Relaxed structures: P42/nmc Zn3P2(100) on P213 ZrOS(110)

1 cell of Zn3P2(100) on 2 of ZrOS(110), with [010] along [1-10]; the film is strained by +1.0% and +0.9% in the plane and −0.6% along its normal. The learned potential PET-MAD placed the film on the substrate, for up to three pairs of terminations. DFT then relaxed up to 6 Å on each side of the interface, with the rest of the substrate held and the rest of the film rigid, and the same atoms of each slab alone.

The interface (40 O, 48 P, 40 S, 72 Zn and 40 Zr atoms), relaxed in r2SCAN+rVV10:
240
Lattice="0 8.0724 0 -11.416 0 0 0 0 60.48" pbc="T T F"
S -6.292 6.307 7.784
S -0.584 6.307 7.784
S -11.142 2.587 8.277
S -5.434 2.587 8.277
O -9.07 5.165 8.555
O -3.362 5.165 8.555
Zr -6.689 0.52 8.803
Zr -0.981 0.52 8.803
O -8.203 1.991 9.096
O -2.495 1.991 9.096
Zr -7.566 4.045 9.115
Zr -1.858 4.045 9.115
Zr -10.346 5.971 9.827
Zr -4.638 5.971 9.827
O -10.777 8.054 9.825
O -5.069 8.054 9.825
Zr -9.594 1.511 10.53
Zr -3.886 1.511 10.53
O -6.249 4.804 10.492
O -0.541 4.804 10.492
S -8.102 7.425 10.581
S -2.394 7.425 10.581
S -9.03 4.021 11.225
S -3.322 4.021 11.225
S -6.206 2.026 11.832
S -0.498 2.026 11.832
O -9.108 1.268 12.546
O -3.4 1.268 12.546
Zr -6.712 4.633 12.539
Zr -1.004 4.633 12.539
S -10.937 6.715 12.541
S -5.229 6.715 12.541
Zr -7.54 0 13.115
Zr -1.832 0 13.115
O -8.022 6.054 13.306
O -2.314 6.054 13.306
O -10.876 4.036 13.797
O -5.168 4.036 13.797
Zr -10.394 2.018 13.988
Zr -4.686 2.018 13.988
O -6.248 0.764 14.561
O -0.54 0.764 14.561
S -8.089 3.367 14.561
S -2.381 3.367 14.561
Zr -9.584 5.482 14.561
Zr -3.876 5.482 14.561
S -9.035 0 15.229
S -3.327 0 15.229
S -6.181 6.054 15.91
S -0.473 6.054 15.91
Zr -6.73 0.572 16.579
Zr -1.022 0.572 16.579
S -10.943 2.687 16.579
S -5.235 2.687 16.579
O -9.102 5.291 16.579
O -3.394 5.291 16.579
Zr -7.54 4.036 17.151
Zr -1.832 4.036 17.151
O -8.022 2.018 17.342
O -2.314 2.018 17.342
O -10.876 0 17.833
O -5.168 0 17.833
Zr -10.394 6.054 18.024
Zr -4.686 6.054 18.024
Zr -9.584 1.446 18.597
Zr -3.876 1.446 18.597
O -6.248 4.8 18.597
O -0.54 4.8 18.597
S -8.089 7.404 18.597
S -2.381 7.404 18.597
S -9.035 4.036 19.265
S -3.327 4.036 19.265
S -6.181 2.018 19.946
S -0.473 2.018 19.946
O -9.102 1.254 20.615
O -3.394 1.254 20.615
Zr -6.73 4.609 20.615
Zr -1.022 4.609 20.615
S -10.943 6.723 20.615
S -5.235 6.723 20.615
Zr -7.54 0 21.187
Zr -1.832 0 21.187
O -8.022 6.054 21.378
O -2.314 6.054 21.378
O -10.876 4.036 21.869
O -5.168 4.036 21.869
Zr -10.386 2.031 22.037
Zr -4.691 2.022 22.043
O -0.527 0.729 22.605
O -6.258 0.779 22.627
S -8.09 3.383 22.648
S -2.385 3.361 22.616
Zr -3.867 5.472 22.641
Zr -9.573 5.477 22.68
S -9.045 0.016 23.33
S -3.343 8.053 23.343
S -6.173 6.111 23.936
S -0.49 6.006 24
Zr -0.967 0.448 24.606
S -10.95 2.654 24.564
S -5.199 2.68 24.593
Zr -6.748 0.586 24.65
O -9.098 5.344 24.69
O -3.405 5.274 24.683
O -2.204 1.942 25.326
Zr -1.837 4.009 25.251
Zr -7.495 4.141 25.331
O -7.897 2.064 25.434
Zr -4.723 6.061 26.049
O -11.011 8.034 26.003
O -5.319 0.034 26.06
Zr -10.435 5.94 26.22
Zr -9.643 1.543 26.443
Zr -3.809 1.473 26.374
O -0.597 4.644 26.619
O -6.178 4.954 26.616
S -8.258 7.529 26.881
S -2.551 7.46 27.004
S -9.018 3.953 27.296
S -3.47 3.695 27.388
P -11.047 1.785 28.71
Zn -0.714 4.004 28.665
P -11.026 6.14 28.92
Zn -9.407 7.858 28.958
Zn -1.06 7.971 29.003
Zn -9.916 2.476 30.638
P -7.941 3.987 30.58
P -2.204 4.004 30.631
P -7.988 8.057 30.737
Zn -9.864 5.448 30.774
P -2.494 8.052 30.851
Zn -6.874 1.921 31.12
Zn -3.289 5.931 31.134
Zn -6.898 6.086 31.089
Zn -3.298 2.091 31.152
Zn -0.727 4.02 32.446
Zn -0.727 8.061 32.38
P -5.193 2.025 32.742
P -5.215 5.988 32.724
Zn -9.212 8.05 32.743
P -10.871 1.974 32.783
Zn -7.003 3.996 32.752
P -10.882 6.066 32.826
Zn -3.968 8.033 33.014
Zn -4 4.016 33.192
Zn -6.428 1.687 34.772
Zn -1.184 1.992 34.774
Zn -9.61 2.253 34.774
P -8.016 3.995 34.775
P -2.285 4.044 34.773
Zn -9.597 5.742 34.772
Zn -1.16 6.084 34.772
Zn -6.478 6.261 34.777
P -8.034 8.033 34.775
P -2.385 8.066 34.772
Zn -3.891 4.01 36.496
Zn -4.001 8.033 36.495
P -10.937 1.935 36.738
P -10.915 6.049 36.736
Zn -9.266 8.025 36.736
P -5.196 2.023 36.785
Zn -6.869 4.002 36.788
P -5.224 5.981 36.789
Zn -0.721 3.999 37.026
Zn -0.832 8.023 37.024
Zn -6.53 1.702 38.745
P -8.1 4 38.749
Zn -9.66 5.771 38.746
P -2.435 7.992 38.749
Zn -3.536 1.972 38.752
Zn -9.708 2.271 38.752
P -2.336 3.97 38.751
Zn -3.563 5.953 38.752
Zn -6.544 6.284 38.754
P -8.12 8.034 38.75
Zn -0.723 3.991 40.475
Zn -0.834 8.015 40.476
P -5.2 2.023 40.709
Zn -6.873 4 40.712
P -5.224 5.981 40.718
P -10.938 1.929 40.763
P -10.913 6.044 40.758
Zn -9.266 8.023 40.765
Zn -3.893 4.009 41.002
Zn -4.003 8.034 41
Zn -6.428 1.687 42.723
Zn -1.184 1.992 42.725
Zn -9.61 2.253 42.726
P -8.016 3.995 42.726
P -2.285 4.044 42.725
Zn -9.597 5.742 42.723
Zn -1.16 6.084 42.724
Zn -6.478 6.261 42.729
P -8.034 8.033 42.727
P -2.385 8.066 42.723
Zn -3.891 4.01 44.447
Zn -4.001 8.033 44.446
P -10.937 1.935 44.69
P -5.196 2.023 44.737
Zn -6.869 4.002 44.739
P -10.915 6.049 44.688
P -5.224 5.981 44.741
Zn -9.266 8.025 44.688
Zn -0.721 3.999 44.978
Zn -0.832 8.023 44.975
Zn -6.53 1.702 46.697
Zn -3.536 1.972 46.703
Zn -9.708 2.271 46.703
P -8.1 4 46.7
P -2.336 3.97 46.702
Zn -9.66 5.771 46.697
Zn -3.563 5.953 46.704
Zn -6.544 6.284 46.705
P -8.12 8.034 46.702
P -2.435 7.992 46.701
Zn -0.682 8.015 48.23
Zn -0.711 3.985 48.416
P -5.256 2.013 48.629
P -5.259 5.957 48.633
Zn -9.102 8.027 48.733
P -10.918 1.919 48.769
Zn -6.949 3.982 48.793
P -10.913 6.04 48.763
Zn -3.911 3.983 48.934
Zn -4.027 8.019 49.013
Zn -1.448 1.864 50.272
Zn -1.438 6.118 50.273
Zn -9.215 2.023 50.393
Zn -9.21 5.936 50.383
P -2.205 3.993 50.576
Zn -6.233 1.514 50.745
Zn -6.23 6.444 50.755
P -2.522 8.024 50.835
P -8.147 3.978 50.871
P -8.143 8.014 50.886
Zn -3.943 3.977 52.057
Zn -4.346 8.015 52.412
Zn -6.589 3.981 52.585
P -5.173 2.102 52.721
P -5.167 5.856 52.728

The strained slab of P42/nmc Zn3P2(100) alone (48 P and 72 Zn atoms), relaxed in r2SCAN+rVV10:
120
Lattice="0 8.0724 0 -11.416 0 0 0 0 38.4" pbc="T T F"
P -10.977 1.846 7.159
P -10.977 6.157 7.154
Zn -9.558 8.038 7.393
Zn -0.416 4.002 7.532
Zn -0.78 8.037 7.857
P -8.007 4.002 9.049
P -2.24 3.999 9.093
Zn -9.948 5.556 9.147
P -7.997 8.037 9.094
Zn -9.949 2.447 9.153
P -2.524 8.032 9.338
Zn -6.934 1.925 9.555
Zn -3.295 2.075 9.648
Zn -3.303 5.919 9.648
Zn -6.934 6.077 9.562
Zn -0.724 4.003 10.906
Zn -0.807 8.036 10.964
P -5.236 2.023 11.186
Zn -7.055 3.992 11.201
P -5.242 5.988 11.194
Zn -9.205 8.034 11.157
P -10.905 1.944 11.292
P -10.897 6.057 11.293
Zn -4.02 8.036 11.509
Zn -4.054 4.007 11.696
Zn -6.448 1.68 13.236
Zn -1.205 1.985 13.238
Zn -9.631 2.246 13.239
P -8.037 3.988 13.239
P -2.305 4.037 13.238
Zn -9.617 5.734 13.236
Zn -1.18 6.077 13.237
Zn -6.499 6.254 13.242
P -8.055 8.026 13.24
P -2.405 8.059 13.236
Zn -3.912 4.003 14.96
Zn -4.021 8.025 14.959
P -10.957 1.928 15.203
P -5.216 2.016 15.25
P -10.935 6.042 15.201
Zn -9.287 8.018 15.201
Zn -6.889 3.995 15.252
P -5.245 5.974 15.254
Zn -0.741 3.992 15.491
Zn -0.852 8.016 15.489
Zn -6.55 1.695 17.21
Zn -3.556 1.964 17.216
Zn -9.729 2.264 17.216
P -8.121 3.993 17.213
P -2.357 3.963 17.215
Zn -9.681 5.764 17.21
Zn -3.584 5.946 17.217
Zn -6.565 6.277 17.218
P -8.141 8.027 17.215
P -2.455 7.985 17.214
Zn -0.744 3.984 18.94
Zn -0.855 8.008 18.941
P -10.959 1.921 19.228
P -5.22 2.016 19.174
Zn -6.894 3.993 19.177
P -10.933 6.037 19.222
P -5.245 5.974 19.182
Zn -9.287 8.016 19.23
Zn -3.913 4.002 19.467
Zn -4.024 8.027 19.465
Zn -6.448 1.68 21.188
Zn -1.205 1.985 21.19
Zn -9.631 2.246 21.191
P -8.037 3.988 21.191
P -2.305 4.037 21.19
Zn -9.617 5.734 21.188
Zn -1.18 6.077 21.188
Zn -6.499 6.254 21.193
P -8.055 8.026 21.191
P -2.405 8.059 21.188
Zn -3.912 4.003 22.912
Zn -4.021 8.025 22.911
P -10.957 1.928 23.154
P -5.216 2.016 23.202
Zn -6.889 3.995 23.204
P -10.935 6.042 23.152
P -5.245 5.974 23.206
Zn -9.287 8.018 23.152
Zn -0.741 3.992 23.443
Zn -0.852 8.016 23.44
Zn -6.55 1.695 25.161
Zn -3.556 1.964 25.168
Zn -9.729 2.264 25.168
P -8.121 3.993 25.165
P -2.357 3.963 25.167
Zn -9.681 5.764 25.162
Zn -3.584 5.946 25.169
Zn -6.565 6.277 25.17
P -8.141 8.027 25.167
P -2.455 7.985 25.166
Zn -0.702 8.008 26.695
Zn -0.732 3.978 26.88
P -5.276 2.006 27.094
P -5.279 5.95 27.098
P -10.939 1.912 27.233
P -10.934 6.033 27.228
Zn -9.123 8.02 27.197
Zn -6.97 3.975 27.257
Zn -3.932 3.976 27.398
Zn -4.048 8.012 27.478
Zn -1.469 1.857 28.737
Zn -1.459 6.111 28.738
Zn -9.23 5.929 28.848
Zn -9.235 2.016 28.858
P -2.225 3.986 29.041
Zn -6.253 1.507 29.209
Zn -6.251 6.438 29.22
P -8.168 3.971 29.335
P -2.542 8.017 29.299
P -8.164 8.008 29.351
Zn -3.964 3.97 30.521
Zn -4.367 8.008 30.876
Zn -6.61 3.974 31.049
P -5.194 2.095 31.186
P -5.188 5.849 31.192
